Relaxed crystal structures

Ba5Nb6O18 (P4/mmm), relaxed in r2SCAN:
{"group": "P4/mmm", "cell": {"a": 5.749, "c": 12.221}, "sites": [["Ba", "1c", 0.5, 0.5, 0], ["Ba", "2g", 0, 0, 0.3256], ["Ba", "2h", 0.5, 0.5, 0.3307], ["Nb", "4i", 0, 0.5, 0.1611], ["Nb", "2e", 0, 0.5, 0.5], ["O", "2f", 0, 0.5, 0], ["O", "4i", 0, 0.5, 0.3339], ["O", "8r", 0.2542, 0.2542, 0.1685], ["O", "4k", 0.2498, 0.2498, 0.5]]}

Ba5Ta6O18 (P4/mmm), relaxed in r2SCAN:
{"group": "P4/mmm", "cell": {"a": 5.739, "c": 12.198}, "sites": [["Ba", "1c", 0.5, 0.5, 0], ["Ba", "2g", 0, 0, 0.3259], ["Ba", "2h", 0.5, 0.5, 0.3309], ["Ta", "4i", 0, 0.5, 0.1614], ["Ta", "2e", 0, 0.5, 0.5], ["O", "2f", 0, 0.5, 0], ["O", "4i", 0, 0.5, 0.3332], ["O", "8r", 0.2539, 0.2539, 0.1684], ["O", "4k", 0.2498, 0.2498, 0.5]]}

Ba3Ta3O10 (Cmmm), relaxed in r2SCAN:
{"group": "Cmmm", "cell": {"a": 30.241, "b": 5.726, "c": 5.679}, "sites": [["Ba", "4g", 0.2917, 0, 0], ["Ba", "4g", 0.4307, 0, 0], ["Ba", "4h", 0.0711, 0, 0.5], ["Ta", "2a", 0, 0, 0], ["Ta", "2c", 0.5, 0, 0.5], ["Ta", "4g", 0.1411, 0, 0], ["Ta", "4h", 0.3587, 0, 0.5], ["O", "4g", 0.0666, 0, 0], ["O", "4h", 0.4339, 0, 0.5], ["O", "4g", 0.2025, 0, 0], ["O", "4h", 0.2992, 0, 0.5], ["O", "8n", 0, 0.2494, 0.2502], ["O", "16r", 0.134, 0.2539, 0.2443]]}

Ba3Ta3O10 (C2/m), no spin, relaxed in r2SCAN:
{"group": "C2/m", "cell": {"a": 29.628, "b": 5.679, "c": 5.707, "beta": 95.93}, "sites": [["Ba", "4i", 0.7212, 0, 0.1674], ["Ba", "4i", 0.5712, 0, 0.0409], ["Ba", "4i", 0.0724, 0, 0.5379], ["Ta", "2a", 0, 0, 0], ["Ta", "2d", 0, 0.5, 0.5], ["Ta", "4i", 0.1442, 0, 0.0756], ["Ta", "4i", 0.6448, 0, 0.5851], ["O", "4i", 0.0683, 0, 0.0417], ["O", "4i", 0.5681, 0, 0.5303], ["O", "4i", 0.2064, 0, 0.0745], ["O", "4i", 0.7066, 0, 0.625], ["O", "8j", -0.0007, 0.2495, 0.2498], ["O", "8j", 0.1396, 0.2534, 0.321], ["O", "8j", 0.1353, 0.2539, 0.8269]]}

Ba3Ta3O10 (C2/m), relaxed in r2SCAN:
{"group": "C2/m", "cell": {"a": 8.08, "b": 8.029, "c": 14.801, "beta": 99.87}, "sites": [["Ba", "4i", 0.1892, 0, 0.4524], ["Ba", "4i", 0.545, 0, 0.1464], ["Ba", "4i", 0.0475, 0, 0.1443], ["Ta", "4e", 0.25, 0.25, 0], ["Ta", "8j", 0.344, 0.2541, 0.2917], ["O", "8j", 0.2929, 0.2444, 0.1378], ["O", "8j", 0.3722, 0.2749, 0.4169], ["O", "4i", 0.338, 0, 0.2864], ["O", "8j", 0.0871, 0.2456, 0.2773], ["O", "4i", 0.837, 0, 0.269], ["O", "4i", 0.2492, 0, -0.0028], ["O", "4g", 0, 0.2506, 0]]}

BaTaO3 (P63/mmc), relaxed in r2SCAN:
{"group": "P6_3/mmc", "cell": {"a": 5.907, "c": 14.031}, "sites": [["Ba", "2b", 0, 0, 0.25], ["Ba", "4f", "1/3", "2/3", 0.0978], ["Ta", "2a", 0, 0, 0], ["Ta", "4f", "1/3", "2/3", 0.8416], ["O", "6h", 0.5062, 0.0124, 0.25], ["O", "12k", 0.8357, 0.6714, 0.0812]]}

BaTaO3 (Pn-3), relaxed in r2SCAN:
{"group": "Pn-3", "origin": 1, "cell": {"a": 9.711}, "sites": [["Ba", "4b", 0.25, 0.25, 0.25], ["Ba", "8e", 0.8487, 0.8487, 0.8487], ["Ta", "12g", 0.3593, 0.5, 0], ["O", "12f", 0.3364, 0, 0], ["O", "24h", 0.9979, 0.3522, 0.2953]]}
